Relaxed structures from a DFT study of N on Si's site at the 30° Shockley partial in Si (Fd-3m)

They can include metastable forms and reference structures, such as a clean host or a free molecule. Learned potentials proposed many of the starting structures, and made any amorphous part.

The defect in the dipole's cell (NSi575, charge +1), relaxed in r2SCAN:
576
Lattice="20.5541 -18.8822 0.9265 19.5229 18.8822 -0.7957 0 0 15.3992" pbc="T T T"
Si 11.964 9.03 -0.317
Si 27.586 9.826 -0.263
Si 16.502 5.877 -0.152
Si 25.39 6.671 -0.175
Si 25.377 9.02 -0.183
Si 14.215 9.807 -0.201
Si 14.253 12.175 -0.181
Si 16.557 3.516 -0.087
Si 23.231 3.528 -0.072
Si 23.178 5.882 -0.125
Si 18.727 6.662 -0.124
Si 18.707 9.02 -0.138
Si 20.932 9.804 -0.134
Si 20.94 12.162 -0.105
Si 16.498 12.951 -0.115
Si 23.159 12.951 -0.132
Si 23.192 15.31 -0.067
Si 21.023 2.737 -0.047
Si 16.557 15.311 -0.042
Si 18.8 16.107 -0.017
Si 12.381 -0.412 0.139
Si 18.919 -0.405 0.08
Si 14.554 0.386 0.066
Si 21.122 0.383 0.06
Si 12.426 -2.78 0.265
Si 25.76 -2.744 0.252
Si 28.083 -6.658 0.402
Si 10.293 -6.035 0.435
Si 10.286 -3.726 0.436
Si 30.327 -3.443 0.444
Si 30.319 -5.835 0.503
Si 8.052 -6.724 0.555
Si 5.874 -2.763 0.672
Si 32.598 -2.716 0.829
Si 5.944 -0.378 0.849
Si 3.78 0.433 0.946
Si 39.55 -0.405 1.068
Si 37.359 0.397 1.12
Si 4.049 2.797 1.174
Si 6.322 3.541 1.246
Si 32.82 -0.375 1.283
Si 6.361 5.904 1.323
Si 33.117 3.609 1.435
Si 33.138 5.947 1.481
Si 8.612 6.652 1.522
Si 28.71 6.719 1.612
Si 28.708 9.057 1.638
Si 10.848 9.841 1.587
Si 9.183 -0.622 1.716
Si 10.946 2.695 1.678
Si 30.909 2.875 1.654
Si 13.131 5.879 1.678
Si 26.512 5.897 1.739
Si 15.35 9.025 1.734
Si 24.261 9.799 1.75
Si 13.172 3.515 1.759
Si 26.553 3.544 1.79
Si 19.845 5.876 1.811
Si 15.365 6.662 1.756
Si 22.063 6.661 1.801
Si 22.043 9.015 1.787
Si 17.586 9.806 1.782
Si 24.256 12.149 1.775
Si 17.606 12.166 1.812
Si 19.836 12.952 1.829
Si 28.831 -0.377 1.945
Si 24.482 0.39 1.939
Si 17.685 2.73 1.866
Si 24.354 2.744 1.853
Si 19.9 3.52 1.868
Si 19.886 15.311 1.9
Si 22.112 16.11 1.883
Si 15.599 -0.402 2.042
Si 22.277 -0.403 1.977
Si 11.244 0.368 2.035
Si 17.81 0.373 2.01
Si 17.963 -16.116 2.096
Si 20.186 -15.316 2.079
Si 20.183 -3.54 2.112
Si 15.729 -2.755 2.129
Si 22.398 -2.755 2.117
Si 20.236 -12.96 2.151
Si 15.826 -12.157 2.205
Si 22.461 -12.165 2.173
Si 15.831 -9.809 2.231
Si 22.481 -9.814 2.241
Si 18.041 -9.021 2.186
Si 18.016 -6.671 2.176
Si 24.706 -6.675 2.223
Si 13.575 -5.907 2.245
Si 20.231 -5.891 2.165
Si 13.53 -3.554 2.194
Si 26.903 -3.525 2.218
Si 24.705 -9.035 2.25
Si 26.937 -5.888 2.301
Si 9.17 -2.882 2.327
Si 29.127 -2.703 2.301
Si 30.892 0.615 2.266
Si 29.161 -9.849 2.416
Si 11.414 -9.063 2.36
Si 11.38 -6.726 2.373
Si 31.444 -6.659 2.463
Si 6.944 -5.954 2.499
Si 6.96 -3.613 2.545
Si 33.695 -5.906 2.662
Si 33.742 -3.54 2.738
Si 7.254 0.371 2.696
Si 36.011 -2.774 2.817
Si 2.714 -0.402 2.858
Si 0.524 0.403 2.913
Si 36.289 -0.418 3.04
Si 34.125 0.384 3.131
Si 7.474 2.712 3.149
Si 34.201 2.766 3.31
Si 32.04 6.72 3.429
Si 9.745 3.435 3.535
Si 29.798 3.719 3.547
Si 9.747 5.827 3.477
Si 29.797 6.028 3.548
Si 11.984 9.03 3.532
Si 11.983 6.649 3.577
Si 14.226 9.811 3.649
Si 27.59 9.811 3.587
Si 14.317 2.735 3.727
Si 27.658 2.77 3.717
Si 16.494 5.878 3.698
Si 23.185 5.878 3.724
Si 18.721 6.661 3.727
Si 25.397 6.672 3.673
Si 18.705 9.02 3.71
Si 25.375 9.023 3.666
Si 20.931 9.805 3.715
Si 14.251 12.181 3.674
Si 20.945 12.163 3.742
Si 16.494 12.952 3.74
Si 23.168 12.951 3.716
Si 27.698 0.401 3.841
Si 21.029 2.734 3.802
Si 16.545 3.519 3.766
Si 23.237 3.523 3.777
Si 16.546 15.313 3.817
Si 23.215 15.31 3.778
Si 18.786 16.106 3.839
Si 18.967 -0.426 3.931
Si 25.526 -0.4 3.914
Si 14.439 0.384 3.948
Si 21.163 0.378 3.901
Si 21.272 -16.109 3.997
Si 16.885 -15.313 4.045
Si 23.498 -15.278 4.043
Si 19.072 -2.793 4.047
Si 12.225 -0.428 4.046
Si 16.922 -12.957 4.111
Si 23.548 -12.896 4.129
Si 19.139 -12.168 4.086
Si 19.145 -9.812 4.107
Si 21.349 -6.675 4.098
Si 16.904 -5.89 4.101
Si 23.575 -5.899 4.133
Si 16.852 -3.541 4.054
Si 23.527 -3.545 4.065
Si 12.416 -2.775 4.123
Si 25.746 -2.747 4.105
Si 25.802 -12.178 4.171
Si 25.768 -9.818 4.218
Si 14.767 -9.027 4.189
Si 21.35 -9.018 4.207
Si 14.699 -6.68 4.159
Si 12.547 -9.832 4.261
Si 28.033 -9.037 4.324
Si 28.086 -6.66 4.252
Si 10.247 -5.914 4.294
Si 10.225 -3.553 4.3
Si 30.342 -3.452 4.289
Si 8.048 -6.724 4.408
Si 30.327 -5.841 4.35
Si 5.917 -2.789 4.513
Si 6.129 -0.425 4.635
Si 32.629 -2.731 4.66
Si 3.921 0.398 4.741
Si 30.937 0.613 4.723
Si 32.99 -0.398 5.032
Si 39.491 -0.406 4.956
Si 37.299 0.399 5.024
Si 4.08 2.764 4.998
Si 6.343 3.524 5.076
Si 6.38 5.892 5.161
Si 33.141 3.618 5.257
Si 33.152 5.955 5.33
Si 30.939 2.866 5.377
Si 8.626 6.648 5.364
Si 10.867 9.843 5.429
Si 10.92 2.681 5.544
Si 13.124 5.868 5.533
Si 28.701 6.721 5.509
Si 28.698 9.058 5.508
Si 13.158 3.5 5.615
Si 26.542 3.541 5.641
Si 26.503 5.896 5.596
Si 15.36 6.657 5.608
Si 22.064 6.66 5.647
Si 15.352 9.021 5.584
Si 22.039 9.014 5.636
Si 17.588 9.802 5.632
Si 24.256 9.796 5.6
Si 24.25 12.146 5.63
Si 28.986 -0.36 5.694
Si 17.687 2.736 5.708
Si 24.345 2.737 5.712
Si 19.902 3.522 5.714
Si 19.846 5.877 5.658
Si 17.611 12.162 5.659
Si 19.841 12.951 5.675
Si 19.894 15.31 5.743
Si 22.123 16.109 5.723
Si 15.633 -0.403 5.846
Si 17.832 0.381 5.824
Si 24.441 0.38 5.835
Si 20.182 -15.32 5.937
Si 22.245 -0.416 5.858
Si 17.956 -16.111 5.956
Si 20.235 -12.963 6.003
Si 18.013 -6.671 6.028
Si 13.534 -3.556 6.041
Si 20.198 -3.604 6
Si 15.731 -2.757 5.97
Si 22.389 -2.774 5.973
Si 11.088 0.349 5.987
Si 15.843 -12.148 6.052
Si 22.423 -12.098 6.088
Si 15.895 -9.807 6.119
Si 18.143 -9.01 6.076
Si 24.721 -6.666 6.071
Si 20.254 -5.995 6.058
Si 13.579 -5.908 6.086
Si 26.955 -5.877 6.148
Si 26.916 -3.514 6.063
Si 29.153 -2.691 6.137
Si 11.402 -9.067 6.177
Si 24.641 -9.015 6.165
Si 11.382 -6.731 6.174
Si 29.191 -9.852 6.252
Si 22.332 -9.701 6.311
Si 31.444 -6.656 6.316
Si 9.143 -2.872 6.306
Si 6.937 -5.958 6.355
Si 6.942 -3.62 6.425
Si 33.691 -5.899 6.519
Si 33.731 -3.529 6.602
Si 7.089 0.397 6.65
Si 35.994 -2.765 6.677
Si 2.778 -0.402 6.655
Si 0.584 0.396 6.721
Si 36.156 -0.4 6.934
Si 9.139 -0.619 6.961
Si 33.957 0.437 7.043
Si 7.446 2.727 7.019
Si 34.182 2.808 7.167
Si 9.742 5.831 7.331
Si 32.034 6.714 7.273
Si 9.73 3.443 7.392
Si 29.849 3.537 7.381
Si 29.833 5.901 7.388
Si 11.982 6.649 7.428
Si 11.986 9.029 7.381
Si 27.573 9.826 7.437
Si 16.5 5.883 7.548
Si 25.385 6.669 7.525
Si 25.367 9.019 7.516
Si 14.229 9.808 7.497
Si 14.258 12.176 7.519
Si 27.837 0.398 7.634
Si 14.331 2.735 7.574
Si 27.656 2.75 7.558
Si 16.553 3.525 7.613
Si 23.228 3.525 7.628
Si 23.175 5.879 7.575
Si 18.726 6.663 7.577
Si 18.706 9.021 7.562
Si 20.931 9.804 7.566
Si 20.939 12.162 7.595
Si 23.159 12.949 7.569
Si 16.501 12.951 7.584
Si 23.193 15.307 7.635
Si 25.618 -0.429 7.733
Si 21.02 2.734 7.653
Si 16.559 15.311 7.658
Si 18.801 16.106 7.683
Si 21.288 -16.119 7.838
Si 12.379 -0.41 7.84
Si 18.92 -0.413 7.779
Si 14.551 0.387 7.767
Si 21.12 0.379 7.76
Si 16.893 -15.278 7.9
Si 23.525 -15.326 7.857
Si 23.579 -12.968 7.935
Si 19.214 -12.096 7.935
Si 23.487 -3.602 7.912
Si 16.841 -3.542 7.904
Si 19.054 -2.772 7.877
Si 25.729 -2.793 7.95
Si 16.957 -12.897 7.963
Si 25.818 -12.189 8.004
Si 25.846 -9.82 8.032
Si 19.46 -9.702 7.96
Si 14.728 -9.032 8.016
N 21.368 -9.03 7.965
Si 21.36 -7.011 7.957
Si 14.687 -6.683 8.008
Si 23.541 -5.997 7.98
Si 16.897 -5.895 7.957
Si 12.421 -2.778 7.965
Si 12.509 -9.822 8.097
Si 28.092 -6.657 8.102
Si 10.29 -6.034 8.136
Si 10.283 -3.725 8.136
Si 30.33 -3.44 8.143
Si 28.084 -9.035 8.151
Si 30.327 -5.832 8.203
Si 8.049 -6.724 8.256
Si 5.876 -2.77 8.371
Si 32.602 -2.71 8.526
Si 5.949 -0.387 8.548
Si 3.784 0.416 8.64
Si 39.55 -0.406 8.767
Si 37.36 0.399 8.818
Si 4.06 2.773 8.859
Si 6.329 3.535 8.94
Si 32.825 -0.367 8.978
Si 6.372 5.899 9.015
Si 33.123 3.614 9.132
Si 33.146 5.952 9.176
Si 8.621 6.65 9.216
Si 28.704 6.717 9.309
Si 28.697 9.055 9.332
Si 10.87 9.842 9.28
Si 9.184 -0.622 9.417
Si 10.948 2.695 9.38
Si 30.912 2.877 9.35
Si 13.134 5.879 9.38
Si 26.508 5.893 9.437
Si 15.354 9.027 9.437
Si 13.173 3.515 9.461
Si 26.549 3.538 9.488
Si 19.844 5.876 9.511
Si 15.367 6.664 9.458
Si 22.062 6.661 9.501
Si 22.039 9.015 9.488
Si 17.588 9.807 9.484
Si 24.257 9.799 9.451
Si 24.255 12.149 9.476
Si 17.606 12.167 9.513
Si 19.837 12.952 9.529
Si 22.325 -9.716 9.633
Si 28.83 -0.379 9.643
Si 24.476 0.379 9.638
Si 17.683 2.734 9.561
Si 24.351 2.736 9.551
Si 19.899 3.52 9.567
Si 19.887 15.311 9.601
Si 22.112 16.11 9.583
Si 15.598 -0.403 9.74
Si 22.273 -0.415 9.673
Si 11.245 0.369 9.736
Si 17.806 0.377 9.7
Si 17.964 -16.113 9.795
Si 20.187 -15.324 9.774
Si 20.236 -12.968 9.848
Si 22.424 -12.111 9.795
Si 20.256 -5.995 9.834
Si 20.203 -3.604 9.773
Si 15.726 -2.757 9.827
Si 22.395 -2.773 9.814
Si 15.84 -12.15 9.9
Si 15.895 -9.809 9.892
Si 18.145 -9.011 9.856
Si 24.63 -9.026 9.873
Si 18.015 -6.672 9.883
Si 24.711 -6.678 9.921
Si 13.573 -5.906 9.941
Si 13.527 -3.553 9.891
Si 26.897 -3.531 9.916
Si 11.4 -9.065 10.048
Si 26.942 -5.891 9.998
Si 9.168 -2.882 10.028
Si 29.123 -2.706 9.998
Si 30.892 0.616 9.96
Si 29.193 -9.85 10.103
Si 11.378 -6.727 10.07
Si 31.45 -6.658 10.163
Si 6.942 -5.953 10.201
Si 6.959 -3.613 10.248
Si 33.699 -5.904 10.36
Si 33.744 -3.538 10.435
Si 7.253 0.371 10.396
Si 36.013 -2.773 10.516
Si 2.713 -0.401 10.557
Si 0.524 0.404 10.61
Si 36.29 -0.417 10.737
Si 34.126 0.384 10.831
Si 7.473 2.712 10.849
Si 34.201 2.765 11.009
Si 32.039 6.719 11.121
Si 9.744 3.436 11.235
Si 29.797 3.719 11.242
Si 9.747 5.827 11.177
Si 29.796 6.028 11.242
Si 11.985 9.03 11.234
Si 11.984 6.649 11.277
Si 27.589 9.811 11.285
Si 14.317 2.735 11.428
Si 27.657 2.769 11.414
Si 16.495 5.878 11.4
Si 23.185 5.878 11.422
Si 18.721 6.662 11.428
Si 25.397 6.672 11.371
Si 18.705 9.02 11.413
Si 25.374 9.023 11.365
Si 14.226 9.812 11.351
Si 20.931 9.806 11.417
Si 14.251 12.182 11.375
Si 20.945 12.164 11.443
Si 16.494 12.953 11.441
Si 23.168 12.953 11.417
Si 27.698 0.401 11.54
Si 21.029 2.732 11.498
Si 16.546 3.518 11.465
Si 23.237 3.522 11.474
Si 16.547 15.314 11.517
Si 23.214 15.314 11.48
Si 18.787 16.108 11.539
Si 18.969 -0.431 11.603
Si 25.526 -0.401 11.613
Si 14.439 0.384 11.647
Si 21.164 0.376 11.595
Si 21.271 -16.108 11.693
Si 16.884 -15.314 11.745
Si 23.497 -15.275 11.692
Si 21.349 -9.02 11.728
Si 16.852 -3.544 11.748
Si 19.073 -2.799 11.702
Si 12.225 -0.428 11.747
Si 16.921 -12.958 11.811
Si 23.549 -12.892 11.759
Si 19.138 -12.169 11.782
Si 25.803 -12.175 11.848
Si 19.144 -9.813 11.819
Si 25.773 -9.816 11.847
Si 14.763 -9.029 11.841
Si 21.348 -6.676 11.808
Si 16.903 -5.892 11.809
Si 23.574 -5.9 11.829
Si 23.527 -3.546 11.765
Si 12.415 -2.774 11.823
Si 25.745 -2.748 11.805
Si 12.544 -9.833 11.93
Si 14.698 -6.683 11.852
Si 28.086 -6.659 11.949
Si 28.038 -9.036 11.975
Si 10.247 -5.914 11.992
Si 30.327 -5.841 12.047
Si 10.224 -3.553 12
Si 30.34 -3.453 11.986
Si 8.047 -6.724 12.107
Si 5.914 -2.781 12.214
Si 6.122 -0.415 12.335
Si 32.627 -2.735 12.356
Si 3.914 0.418 12.436
Si 30.936 0.612 12.417
Si 32.985 -0.404 12.727
Si 39.491 -0.404 12.656
Si 37.297 0.396 12.722
Si 4.066 2.794 12.683
Si 6.336 3.532 12.77
Si 6.371 5.9 12.853
Si 33.135 3.613 12.954
Si 33.144 5.95 13.025
Si 30.934 2.864 13.073
Si 8.618 6.652 13.058
Si 10.85 9.843 13.122
Si 10.917 2.683 13.245
Si 13.121 5.869 13.234
Si 28.705 6.723 13.206
Si 28.705 9.06 13.201
Si 13.156 3.5 13.316
Si 26.546 3.547 13.339
Si 26.506 5.9 13.294
Si 15.359 6.655 13.309
Si 22.065 6.66 13.346
Si 15.348 9.02 13.288
Si 22.042 9.014 13.337
Si 17.585 9.802 13.335
Si 24.26 9.797 13.301
Si 24.252 12.146 13.33
Si 28.988 -0.357 13.393
Si 17.691 2.728 13.402
Si 24.349 2.744 13.41
Si 19.904 3.52 13.412
Si 19.847 5.876 13.357
Si 17.61 12.163 13.36
Si 19.841 12.953 13.376
Si 19.896 15.314 13.443
Si 22.123 16.12 13.423
Si 15.634 -0.404 13.543
Si 17.837 0.37 13.512
Si 24.447 0.39 13.533
Si 20.178 -15.315 13.634
Si 22.251 -0.405 13.555
Si 17.952 -16.116 13.655
Si 20.232 -12.958 13.702
Si 15.83 -12.154 13.749
Si 22.455 -12.161 13.712
Si 22.483 -9.809 13.702
Si 18.04 -9.021 13.748
Si 18.013 -6.671 13.736
Si 20.228 -5.893 13.726
Si 13.537 -3.558 13.738
Si 20.18 -3.543 13.662
Si 15.734 -2.757 13.667
Si 22.394 -2.757 13.67
Si 11.087 0.35 13.687
Si 15.83 -9.807 13.779
Si 24.707 -9.029 13.787
Si 24.713 -6.668 13.769
Si 13.579 -5.911 13.782
Si 26.947 -5.877 13.845
Si 26.918 -3.51 13.763
Si 29.154 -2.69 13.834
Si 29.167 -9.849 13.937
Si 11.411 -9.068 13.865
Si 11.383 -6.732 13.87
Si 31.439 -6.657 14.015
Si 9.143 -2.87 14.006
Si 6.938 -5.955 14.055
Si 6.941 -3.615 14.125
Si 33.687 -5.9 14.219
Si 33.728 -3.531 14.302
Si 7.086 0.403 14.35
Si 35.992 -2.766 14.376
Si 2.778 -0.386 14.355
Si 0.581 0.404 14.421
Si 36.151 -0.401 14.634
Si 9.137 -0.616 14.66
Si 33.944 0.42 14.743
Si 7.435 2.736 14.719
Si 34.158 2.782 14.866
Si 9.731 5.836 15.03
Si 32.036 6.717 14.973
Si 9.723 3.447 15.091
Si 29.855 3.545 15.08
Si 29.837 5.906 15.087
Si 11.973 6.65 15.128
Si 27.853 0.42 15.333
Si 14.332 2.733 15.273
Si 27.664 2.766 15.257
Si 25.64 -0.395 15.431
Si 21.285 -16.109 15.538
Si 16.86 -15.319 15.599
Si 23.521 -15.307 15.559
Si 23.574 -12.948 15.637
Si 19.129 -12.173 15.636
Si 16.842 -3.536 15.603
Si 23.535 -3.534 15.612
Si 19.051 -2.756 15.576
Si 16.909 -12.961 15.663
Si 25.815 -12.187 15.704
Si 19.149 -9.817 15.663
Si 25.829 -9.821 15.73
Si 14.714 -9.031 15.716
Si 21.366 -9.028 15.667
Si 14.683 -6.683 15.708
Si 21.357 -6.675 15.652
Si 16.891 -5.889 15.656
Si 23.581 -5.891 15.679
Si 12.503 -9.819 15.795
Si 28.066 -9.037 15.847
